Relaxed structures from a DFT study of interstitial Si near the interface of SiO2 on Si3N4

They can include metastable forms and reference structures, such as a clean host or a free molecule. Learned potentials proposed many of the starting structures, and made any amorphous part.

A periodic cell (H11N81O75Si98, charge +2), relaxed in r2SCAN:
265
Lattice="11.3 0 0 0 11.3 0 0.0291 0.0511 25.4063" pbc="T T T"
Si 6.882 8.629 0.221
O 6.34 10.162 0.165
O 9.129 5.745 0.299
N 1.877 6.5 0.327
N 10.744 7.844 0.348
Si 3.229 9.734 0.311
O 10.499 10.543 0.266
Si 9.554 2.153 0.63
O 4.966 5.931 0.763
N 4.209 8.369 0.804
N 1.683 9.275 0.873
Si 1.249 1.874 1.024
Si 6.104 4.818 1.043
O 11.026 2.974 1.092
N 3.782 11.137 1.123
N 8.254 3.017 1.224
Si 3.519 3.792 1.263
Si 10.047 6.607 1.302
Si 5.516 10.892 1.315
O 2.64 2.444 1.537
N 6.267 1.008 1.703
N 5.117 3.493 1.702
N 9.248 0.811 1.765
N 6.671 7.976 1.818
Si 10.592 11.034 1.827
N 0.028 5.595 2.003
Si 1.657 6.176 1.955
N 0.664 0.784 2.145
Si 7.775 1.562 2.113
N 2.715 4.884 2.29
Si 11.02 4.003 2.442
N 7.07 5.295 2.388
Si 5.06 8.389 2.359
Si 1.312 9.195 2.565
Si 8.011 3.921 2.704
Si 5.533 2.165 2.766
N 9.205 6.98 2.805
N 10.97 9.723 2.838
N 5.208 10.019 2.826
Si 7.45 6.924 2.915
Si 3.77 10.989 2.925
N 1.503 7.544 3.05
H 10.292 8.998 3.052
N 9.59 4.22 3.255
N 7.133 2.577 3.433
N 0.86 3.253 3.462
H 3.778 6.751 3.476
N 2.374 10.165 3.543
N 4.308 1.255 3.663
N 4.5 7.429 3.676
Si 0.681 1.565 3.786
Si 2.268 4.177 3.783
Si 9.823 5.863 4.007
H 9.711 1.931 4.195
N 10.398 1.212 4.375
N 6.972 7.31 4.595
N 2.243 5.583 4.67
Si 1.359 6.984 4.691
N 1.915 1.109 4.892
N 3.343 3.499 4.927
Si 3.476 1.851 5.103
N 8.588 5.401 5.127
N 11.076 6.425 5.109
Si 1.86 10.686 5.137
Si 5.339 7.189 5.157
H 7.547 2.733 5.301
H 10.548 3.552 5.466
N 0.283 10.409 5.725
Si 10.21 0.302 5.777
Si 3.261 4.971 5.857
Si 7.918 6.746 5.924
Si 9.284 4.075 5.975
N 4.816 5.665 5.958
N 2.119 7.714 6.045
N 8.139 2.803 6.138
N 3.06 10.189 6.276
N 8.845 10.694 6.324
N 9.268 7.647 6.516
N 5.123 8.297 6.523
H 5.513 10.74 6.453
N 4.08 1.585 6.71
Si 10.522 6.531 6.826
Si 3.443 8.573 6.764
Si 4.24 11.194 7.004
Si 9.181 9.174 7.147
N 10.685 0.966 7.263
N 9.807 5.043 7.342
N 2.298 5.159 7.325
N 6.947 6.524 7.336
Si 5.713 5.29 7.402
Si 0.285 10.745 7.424
Si 1.928 6.818 7.535
Si 7.383 2.562 7.644
N 5.956 3.57 7.654
Si 7.867 10.997 7.782
Si 6.325 8.133 7.85
N 7.579 9.28 7.875
N 6.698 0.953 7.96
Si 4.553 2.6 8.118
N 0.338 7.033 8.133
N 10.639 9.497 8.11
N 1.551 0.306 8.194
N 0.411 3.314 8.341
N 3.15 7.705 8.308
Si 0.427 1.605 8.419
N 8.848 2.82 8.631
Si 10.114 3.977 8.587
Si 1.856 4.156 8.633
N 4.151 10.867 8.72
N 4.831 5.556 8.834
N 3.111 3.111 8.928
Si 0.222 8.524 9.164
N 8.785 11.28 9.21
Si 5.579 0.413 9.28
Si 4.276 7.035 9.446
Si 2.524 10.969 9.439
N 5.595 8.148 9.46
H 5.256 5.01 9.578
Si 9.333 1.536 9.673
N 4.985 1.901 9.721
N 1.65 9.477 9.81
N 11.029 1.332 9.993
N 10.127 4.67 10.161
N 1.653 4.928 10.25
N 6.397 10.696 10.331
Si 3.467 2.299 10.455
H 9.229 4.79 10.613
N 2.346 0.959 10.721
Si 7.978 11.236 10.712
N 11.018 8.281 10.797
Si 5.847 9.151 10.839
Si 0.162 5.196 10.953
N 8.378 1.63 11.072
N 3.876 6.511 11.051
H 8.816 6.829 11.218
Si 0.593 0.802 11.38
Si 2.987 5.055 11.407
Si 1.169 9.081 11.418
N 3.648 3.483 11.731
Si 9.992 7.405 11.875
O 7.039 8.752 11.906
N 4.456 9.178 11.915
N 0.865 10.548 12.234
N 8.693 10.754 12.222
N 11.127 6.088 12.313
Si 3.789 7.646 12.355
N 2.038 7.96 12.439
Si 9.07 1.156 12.546
N 10.78 1.567 12.606
O 2.29 5.394 12.85
O 5.602 4.77 12.921
Si 7.424 9.938 13.005
N 6.084 11.076 13.046
Si 1.246 6.6 13.159
Si 4.554 3.546 13.271
N 9.633 8.227 13.318
Si 4.6 10.261 13.32
H 10.145 9.094 13.441
O 3.22 11.107 13.464
O 5.452 2.26 13.574
O 8.07 1.598 13.761
N 4.661 7.061 13.789
Si 1.671 10.679 13.765
Si 6.036 5.976 13.925
O 7.485 6.776 13.882
Si 6.515 1.145 13.992
Si 0.15 1.864 14.134
O 1.281 3.012 14.12
Si 8.434 7.972 14.535
O 0.883 0.496 14.592
O 3.646 3.74 14.635
O 0.987 6.848 14.719
O 1.585 9.389 14.704
N 7.574 9.46 14.655
N 4.851 9.567 14.897
O 10.331 2.258 15.203
O 6.242 5.154 15.316
Si 4.569 7.94 15.286
Si 2.282 3.252 15.398
O 6.367 0.544 15.502
Si 1.628 8.056 15.6
Si 6.283 10.204 15.65
O 3.146 7.679 15.986
O 9.156 7.772 15.957
O 2.452 1.829 16.205
O 5.739 7.413 16.304
O 1.533 4.313 16.413
Si 6.395 5.964 16.71
Si 10.265 2.022 16.8
O 10.555 5.789 16.802
O 0.847 8.273 16.971
O 8.757 1.579 17.094
O 0.103 0.974 17.243
Si 9.357 6.784 17.223
O 6.135 9.948 17.25
O 7.89 6.077 17.323
Si 1.708 0.911 17.372
Si 0.249 4.658 17.389
O 1.999 10.599 17.514
O 10.601 3.374 17.59
O 5.516 5.15 17.752
Si 1.24 9.307 18.168
O 4.698 2.811 18.38
Si 7.986 1.781 18.493
O 7.301 3.249 18.584
O 9.729 7.51 18.637
Si 5.826 10.778 18.618
O 6.844 0.699 18.662
O 2.269 1.627 18.717
Si 5.829 3.916 18.736
O 4.377 0.181 18.772
O 11.101 9.761 18.761
O 0.693 5.126 18.86
Si 3.833 1.667 19.134
O 2.121 8.457 19.252
Si 9.998 8.848 19.527
O 9.091 1.442 19.619
O 8.565 9.547 19.754
O 6.032 9.844 19.931
O 5.754 4.608 20.189
O 3.86 6.565 20.212
Si 0.763 5.001 20.466
Si 2.541 7.485 20.496
O 3.916 2.114 20.687
O 1.828 3.818 20.765
Si 7.379 9.837 20.833
O 1.341 6.457 20.937
O 10.637 8.728 21.028
Si 4.855 5.606 21.084
Si 8.991 0.971 21.16
O 10.634 4.592 21.196
Si 3.139 3.249 21.524
O 7.69 11.322 21.456
O 10.27 0.067 21.563
O 2.943 8.461 21.741
O 8.949 2.408 21.917
O 3.996 4.55 21.981
O 5.82 6.517 21.985
O 7.281 8.72 22.006
Si 10.866 9.96 22.082
Si 10.009 3.567 22.323
O 1.141 10.273 22.347
O 2.658 2.482 22.854
O 11.264 2.712 22.868
Si 6.826 7.413 22.859
Si 2.22 9.229 22.947
O 8.121 6.52 23.287
O 10.126 9.456 23.43
Si 1.344 2.972 23.61
O 9.282 4.283 23.591
O 1.403 4.637 23.778
O 1.302 8.162 23.769
O 3.693 6.548 23.953
O 3.231 9.855 24.071
Si 8.341 5.336 24.373
N 6.113 7.802 24.377
Si 2.565 5.506 24.54
H 9.765 1.814 24.65
O 1.264 1.902 24.854
O 6.924 4.788 24.998
Si 9.963 9.229 25.002
O 3.38 4.227 25.13
Si 4.702 7.179 25.093
O 8.459 8.832 25.319
Si 1.112 7.996 25.352

A periodic cell (H11N81O75Si98, charge -1, net moment 1 μB), relaxed in r2SCAN:
265
Lattice="11.3 0 0 0 11.3 0 0.0291 0.0511 25.4063" pbc="T T T"
O 6.241 10.086 0.149
Si 6.822 8.571 0.208
O 8.96 5.819 0.31
N 1.767 6.414 0.284
Si 3.171 9.682 0.321
N 10.679 7.793 0.389
O 10.448 10.505 0.369
Si 9.584 2.117 0.693
O 4.959 5.844 0.721
N 4.136 8.293 0.776
O 11.026 2.836 0.921
N 1.63 9.229 0.883
Si 6.072 4.699 1.009
Si 1.106 1.921 1.055
N 3.724 11.071 1.147
N 8.228 2.958 1.228
Si 3.437 3.73 1.278
Si 5.452 10.822 1.325
Si 9.975 6.523 1.353
O 2.525 2.439 1.636
N 6.226 0.935 1.662
N 5.048 3.41 1.672
N 6.574 7.884 1.772
N 9.233 0.772 1.902
N 11.185 5.425 1.932
Si 1.504 6.047 1.895
Si 10.596 11.026 1.935
Si 7.732 1.495 2.104
N 0.641 0.795 2.235
N 2.679 4.869 2.282
N 7.063 5.181 2.339
Si 4.973 8.312 2.343
Si 1.296 9.133 2.602
Si 5.479 2.083 2.739
Si 7.989 3.801 2.716
N 9.088 6.986 2.812
N 5.152 9.937 2.824
Si 7.334 6.816 2.863
H 10.257 8.932 2.932
N 10.96 9.664 2.905
N 1.488 7.461 2.969
Si 3.712 10.925 2.961
N 7.042 2.491 3.414
Si 10.955 4.538 3.392
H 3.591 6.722 3.364
N 9.447 3.787 3.607
N 4.331 7.357 3.615
N 2.329 10.107 3.622
N 4.289 1.181 3.67
N 0.839 3.327 3.685
Si 2.343 4.14 3.804
Si 0.679 1.589 3.879
H 9.693 1.107 4.118
Si 9.619 6.669 4.454
N 6.725 7.167 4.475
N 10.568 0.985 4.603
N 11.146 6.001 4.551
Si 1.367 6.869 4.602
N 2.367 5.563 4.679
N 3.412 3.454 4.942
N 1.95 1.086 4.96
Si 3.522 1.808 5.149
Si 5.154 7.082 5.101
N 8.517 5.471 5.18
Si 9.062 3.903 5.319
Si 1.901 10.674 5.279
H 7.452 2.306 5.396
N 9.067 7.845 5.548
Si 7.712 6.76 5.815
Si 3.263 4.906 5.93
N 4.824 5.576 6.009
N 1.978 7.713 5.976
Si 10.553 0.181 6.122
N 8.133 2.681 6.058
N 10.478 3.935 6.21
H 11.097 4.729 6.164
N 0.515 10.313 6.201
N 3.203 10.202 6.306
N 5.004 8.206 6.45
N 9.11 10.662 6.486
H 5.665 10.756 6.496
N 4.243 1.595 6.725
Si 3.348 8.54 6.744
Si 9.013 8.968 6.76
Si 4.392 11.198 7.057
N 10.744 1.316 7.331
N 2.219 5.144 7.314
N 6.963 6.59 7.322
Si 5.786 5.286 7.437
Si 10.463 2.98 7.549
Si 1.769 6.819 7.49
N 7.438 9.275 7.503
Si 7.594 2.593 7.707
N 6.127 3.589 7.709
Si 6.219 8.16 7.763
Si 8.07 10.861 7.861
Si 1.028 10.088 7.999
N 7.057 0.95 8.131
Si 4.69 2.65 8.144
N 9.965 8.367 8.055
N 3.079 7.643 8.245
N 1.829 0.346 8.271
Si 10.911 7.007 8.298
N 0.613 3.14 8.433
Si 0.599 1.416 8.576
N 9.055 2.995 8.591
Si 1.907 4.163 8.7
N 4.903 5.617 8.843
N 4.396 10.996 8.771
N 3.292 3.237 8.942
Si 10.438 9.593 9.235
Si 5.807 0.523 9.335
N 10.443 5.846 9.274
N 9.049 10.623 9.303
Si 4.236 7.078 9.412
N 5.55 8.24 9.405
H 5.303 5.103 9.623
Si 2.825 11.174 9.593
N 5.156 2.002 9.768
N 2.124 9.712 9.929
N 11.091 1.28 10.094
Si 9.704 2.517 10.145
N 1.628 4.955 10.225
N 6.593 10.754 10.346
Si 3.622 2.461 10.483
Si 11.192 5.218 10.609
Si 8.244 11.244 10.648
N 10.943 8.784 10.712
N 2.517 1.162 10.823
Si 5.902 9.23 10.796
N 8.52 1.636 10.991
N 3.853 6.574 11.021
H 8.8 7.207 11.016
N 10.29 3.84 11.057
Si 1.26 9.26 11.268
Si 0.718 0.892 11.449
Si 2.885 5.138 11.376
Si 10.018 7.646 11.69
N 3.696 3.631 11.759
O 7.067 8.804 11.899
N 4.524 9.244 11.909
H 10.476 3.554 12.008
N 11.113 6.326 11.979
Si 3.764 7.73 12.29
N 0.956 10.666 12.256
N 8.751 10.824 12.254
N 2.025 8.084 12.362
Si 9.102 1.192 12.557
N 10.802 1.59 12.693
O 2.216 5.501 12.824
O 5.68 4.82 12.929
Si 1.14 6.716 12.966
Si 7.456 10.001 12.971
N 6.112 11.136 13.046
Si 4.573 3.649 13.271
N 9.664 8.317 13.259
Si 4.639 10.302 13.305
H 10.172 9.182 13.416
O 3.28 11.162 13.52
O 5.435 2.33 13.604
O 8.064 1.697 13.723
N 4.677 7.122 13.744
Si 1.724 10.734 13.769
Si 6.066 6.063 13.886
O 7.516 6.845 13.871
Si 6.517 1.214 13.974
Si 0.174 1.881 14.197
O 1.265 3.069 14.188
Si 8.493 8.037 14.47
O 0.876 6.938 14.566
N 7.611 9.517 14.632
O 0.957 0.543 14.655
O 3.651 3.827 14.654
O 1.598 9.451 14.711
N 4.877 9.604 14.899
Si 4.548 7.974 15.244
O 10.335 2.25 15.262
O 6.255 5.243 15.295
Si 2.3 3.321 15.422
O 6.398 0.595 15.491
Si 1.581 8.058 15.496
Si 6.321 10.244 15.611
O 3.101 7.668 15.887
O 9.188 7.809 15.919
O 2.474 1.895 16.248
O 5.667 7.457 16.336
O 1.542 4.363 16.468
Si 6.375 6.029 16.693
Si 10.283 2.022 16.849
O 10.526 5.793 16.808
O 0.844 8.266 16.915
O 8.783 1.562 17.162
Si 9.349 6.831 17.19
O 6.216 9.992 17.228
O 0.125 0.982 17.295
O 7.866 6.162 17.32
Si 1.733 0.914 17.365
Si 0.233 4.684 17.412
O 2.006 10.592 17.506
O 10.607 3.383 17.629
O 5.532 5.154 17.725
Si 1.238 9.282 18.122
O 4.719 2.803 18.342
Si 7.998 1.794 18.543
O 7.315 3.265 18.595
O 9.723 7.534 18.622
Si 5.862 10.779 18.598
O 4.404 0.171 18.735
O 6.85 0.722 18.726
O 2.296 1.597 18.73
Si 5.834 3.924 18.708
O 11.115 9.749 18.758
O 0.627 5.156 18.898
Si 3.865 1.657 19.108
O 2.086 8.414 19.231
Si 10.003 8.855 19.531
O 9.082 1.468 19.692
O 8.571 9.565 19.759
O 6.041 9.829 19.91
O 5.724 4.605 20.163
O 3.804 6.533 20.196
Si 0.745 4.967 20.497
Si 2.493 7.461 20.496
O 3.959 2.113 20.656
O 1.843 3.793 20.705
Si 7.374 9.817 20.837
O 1.309 6.429 20.972
O 10.609 8.724 21.047
Si 4.811 5.585 21.064
Si 8.968 0.96 21.223
O 10.655 4.511 21.264
Si 3.128 3.213 21.498
O 7.665 11.298 21.482
O 10.239 11.34 21.602
O 2.893 8.438 21.74
O 5.765 6.523 21.94
O 8.933 2.381 22.002
O 3.981 4.514 21.966
O 7.27 8.679 21.989
Si 10.836 9.936 22.133
Si 10.035 3.505 22.422
O 1.114 10.249 22.357
O 2.639 2.401 22.785
Si 6.789 7.369 22.844
O 11.261 2.606 22.951
Si 2.178 9.193 22.969
O 8.055 6.427 23.236
O 10.118 9.45 23.493
Si 1.376 2.858 23.657
O 9.318 4.274 23.655
O 1.408 4.544 23.707
O 1.252 8.138 23.784
O 3.641 6.479 23.949
O 3.195 9.822 24.074
N 6.067 7.744 24.349
Si 8.29 5.288 24.383
Si 2.506 5.435 24.529
H 9.513 1.636 24.74
O 1.453 1.802 24.887
O 6.877 4.674 24.945
O 3.312 4.159 25.137
Si 4.661 7.106 25.085
Si 9.921 9.207 25.076
O 8.392 8.829 25.296
Si 1.044 7.947 25.374

A periodic cell (H11N81O75Si98, charge -2), relaxed in r2SCAN:
265
Lattice="11.3 0 0 0 11.3 0 0.0291 0.0511 25.4063" pbc="T T T"
O 6.255 10.095 0.125
Si 6.83 8.577 0.202
O 8.969 5.832 0.297
N 1.77 6.415 0.295
Si 3.183 9.684 0.314
N 10.686 7.796 0.397
O 10.454 10.512 0.379
Si 9.588 2.138 0.705
O 4.981 5.839 0.714
N 4.149 8.302 0.774
O 11.042 2.839 0.905
N 1.64 9.232 0.874
Si 6.092 4.692 1.02
Si 1.116 1.924 1.063
N 3.739 11.083 1.118
N 8.253 2.993 1.264
Si 3.44 3.741 1.295
Si 5.472 10.848 1.296
Si 9.977 6.519 1.365
N 6.238 0.964 1.634
O 2.537 2.44 1.637
N 5.052 3.418 1.673
N 6.58 7.889 1.761
N 9.231 0.784 1.888
N 11.181 5.415 1.936
Si 1.496 6.044 1.912
Si 10.595 11.047 1.951
Si 7.74 1.52 2.11
N 0.648 0.806 2.245
N 2.678 4.875 2.29
N 7.074 5.179 2.346
Si 4.998 8.34 2.344
Si 1.307 9.137 2.595
Si 5.487 2.094 2.734
Si 8.012 3.815 2.782
N 9.077 6.994 2.802
N 5.183 9.973 2.794
Si 7.332 6.814 2.859
N 10.977 9.679 2.907
Si 3.735 10.947 2.936
N 1.512 7.47 2.985
H 10.271 8.952 2.978
N 7.038 2.494 3.418
Si 10.95 4.559 3.447
H 3.377 7.124 3.417
N 4.323 7.406 3.609
N 2.364 10.111 3.591
N 4.294 1.195 3.659
N 0.85 3.348 3.69
N 9.469 3.764 3.671
Si 2.345 4.169 3.82
Si 0.685 1.629 3.886
H 9.677 1.524 4.22
N 6.686 7.168 4.446
N 11.128 6.037 4.493
Si 9.589 6.658 4.456
N 10.516 1.083 4.563
Si 1.331 6.874 4.64
N 2.356 5.586 4.701
N 1.957 1.089 4.945
N 3.417 3.472 4.944
Si 3.526 1.826 5.145
N 8.469 5.451 5.136
Si 5.128 7.091 5.09
Si 1.917 10.671 5.23
H 7.299 2.442 5.439
Si 9.121 3.9 5.442
N 8.994 7.866 5.5
Si 7.676 6.743 5.782
Si 3.267 4.926 5.938
Si 10.434 0.192 5.994
N 4.833 5.582 5.998
N 1.957 7.733 6.01
N 0.451 10.3 6.007
N 8.077 2.675 6.052
N 10.456 3.999 6.346
N 3.159 10.219 6.329
N 4.996 8.215 6.448
N 9.033 10.62 6.411
H 5.649 10.763 6.469
H 10.513 6.312 6.641
N 4.245 1.606 6.719
Si 3.343 8.553 6.746
Si 8.977 8.929 6.763
Si 4.381 11.206 7.05
N 2.299 5.181 7.348
N 6.958 6.589 7.314
Si 5.78 5.286 7.436
N 10.805 0.851 7.475
N 7.429 9.265 7.546
Si 1.775 6.839 7.552
Si 7.641 2.596 7.713
N 6.136 3.595 7.736
Si 0.562 10.689 7.749
Si 6.21 8.154 7.767
Si 8.086 10.851 7.86
Si 10.392 4.004 7.957
Si 10.822 6.831 7.954
N 9.965 8.31 8.061
N 7.094 0.951 8.168
Si 4.71 2.648 8.155
N 1.787 0.453 8.336
N 3.071 7.714 8.261
N 0.588 3.254 8.437
Si 0.525 1.599 8.559
N 9.056 3.047 8.655
Si 1.959 4.182 8.688
N 4.882 5.642 8.834
N 4.393 11.008 8.755
N 3.302 3.22 8.949
N 10.503 5.497 8.982
Si 10.462 9.512 9.204
Si 5.811 0.514 9.338
N 9.071 10.567 9.31
Si 4.215 7.107 9.412
N 5.549 8.235 9.416
H 5.284 5.136 9.617
Si 2.798 11.136 9.581
N 5.16 1.99 9.787
N 11.092 1.373 10.112
N 2.292 9.67 10.06
Si 9.675 2.502 10.175
N 1.636 4.979 10.209
N 6.592 10.739 10.358
Si 3.615 2.438 10.487
Si 11.197 5.187 10.542
Si 8.257 11.206 10.641
N 10.984 8.794 10.7
N 2.502 1.166 10.843
Si 5.904 9.217 10.8
H 8.851 7.231 10.897
N 8.504 1.6 11.004
N 3.845 6.573 11.025
N 10.242 3.873 11.065
Si 1.3 9.279 11.279
Si 0.734 0.916 11.434
Si 2.882 5.137 11.374
Si 10.033 7.677 11.642
N 3.689 3.627 11.761
N 11.114 6.339 11.874
O 7.082 8.785 11.894
N 4.554 9.21 11.947
H 10.436 3.62 12.024
Si 3.757 7.72 12.296
N 0.908 10.682 12.261
N 8.751 10.799 12.266
N 2.023 8.084 12.403
Si 9.095 1.169 12.564
N 10.78 1.603 12.704
O 2.183 5.487 12.814
O 5.689 4.793 12.938
Si 1.118 6.71 12.929
Si 7.445 9.987 12.966
N 6.099 11.117 13.062
N 9.668 8.288 13.231
Si 4.566 3.633 13.268
Si 4.627 10.277 13.317
H 10.145 9.174 13.373
O 3.253 11.109 13.542
O 5.419 2.31 13.622
O 8.054 1.675 13.734
N 4.673 7.091 13.753
Si 1.679 10.729 13.766
Si 6.063 6.044 13.885
O 7.519 6.817 13.856
Si 6.508 1.195 13.982
Si 0.161 1.89 14.196
O 1.259 3.076 14.19
Si 8.495 8.011 14.446
O 0.811 6.915 14.533
N 7.609 9.486 14.626
O 0.951 0.56 14.664
O 3.647 3.824 14.658
O 1.487 9.454 14.717
N 4.871 9.581 14.917
Si 4.522 7.952 15.241
O 10.341 2.274 15.281
O 6.262 5.24 15.302
Si 2.295 3.317 15.421
O 6.397 0.569 15.501
Si 1.522 8.041 15.46
Si 6.322 10.216 15.609
O 3.05 7.662 15.832
O 9.195 7.774 15.895
O 2.473 1.892 16.251
O 5.611 7.433 16.365
O 1.535 4.355 16.475
Si 6.354 6.022 16.701
O 10.496 5.756 16.82
Si 10.291 2.011 16.859
O 0.824 8.229 16.908
O 8.79 1.548 17.166
Si 9.336 6.819 17.185
O 6.234 9.965 17.232
O 0.125 0.959 17.294
O 7.842 6.179 17.333
Si 1.735 0.89 17.352
Si 0.228 4.668 17.423
O 2.005 10.565 17.486
O 10.623 3.356 17.667
O 5.523 5.125 17.725
Si 1.237 9.253 18.103
O 4.723 2.777 18.348
Si 8.003 1.777 18.545
O 7.318 3.248 18.597
O 9.719 7.529 18.613
Si 5.872 10.758 18.595
O 4.411 0.146 18.733
O 6.854 0.706 18.725
O 2.299 1.56 18.725
Si 5.835 3.902 18.711
O 11.124 9.73 18.755
O 0.628 5.161 18.9
Si 3.865 1.629 19.109
O 2.091 8.391 19.215
Si 10.007 8.845 19.529
O 9.085 1.454 19.695
O 8.578 9.562 19.754
O 6.05 9.816 19.913
O 5.731 4.591 20.163
O 3.809 6.517 20.188
Si 0.751 4.958 20.498
Si 2.499 7.448 20.49
O 3.954 2.092 20.656
O 1.851 3.783 20.692
Si 7.383 9.806 20.839
O 1.317 6.419 20.974
O 10.606 8.712 21.047
Si 4.817 5.574 21.062
Si 8.979 0.948 21.228
O 10.663 4.499 21.262
Si 3.13 3.201 21.496
O 7.673 11.287 21.485
O 10.249 11.327 21.598
O 2.9 8.426 21.729
O 5.767 6.519 21.932
O 8.948 2.37 22.003
O 3.987 4.501 21.959
O 7.283 8.664 21.983
Si 10.845 9.923 22.137
O 1.126 10.232 22.342
Si 10.046 3.497 22.43
O 2.643 2.396 22.785
Si 6.793 7.359 22.847
O 11.276 2.603 22.955
Si 2.187 9.178 22.966
O 8.055 6.41 23.226
O 10.137 9.451 23.502
Si 1.388 2.859 23.671
O 9.327 4.273 23.65
O 1.42 4.546 23.705
O 1.26 8.126 23.783
O 3.646 6.479 23.957
O 3.205 9.814 24.061
N 6.071 7.745 24.344
Si 8.297 5.283 24.388
Si 2.509 5.439 24.545
H 9.493 1.676 24.745
O 1.471 1.797 24.891
O 6.888 4.661 24.945
O 3.311 4.16 25.147
Si 4.67 7.105 25.095
Si 9.932 9.212 25.092
O 8.399 8.831 25.277
Si 1.049 7.945 25.378
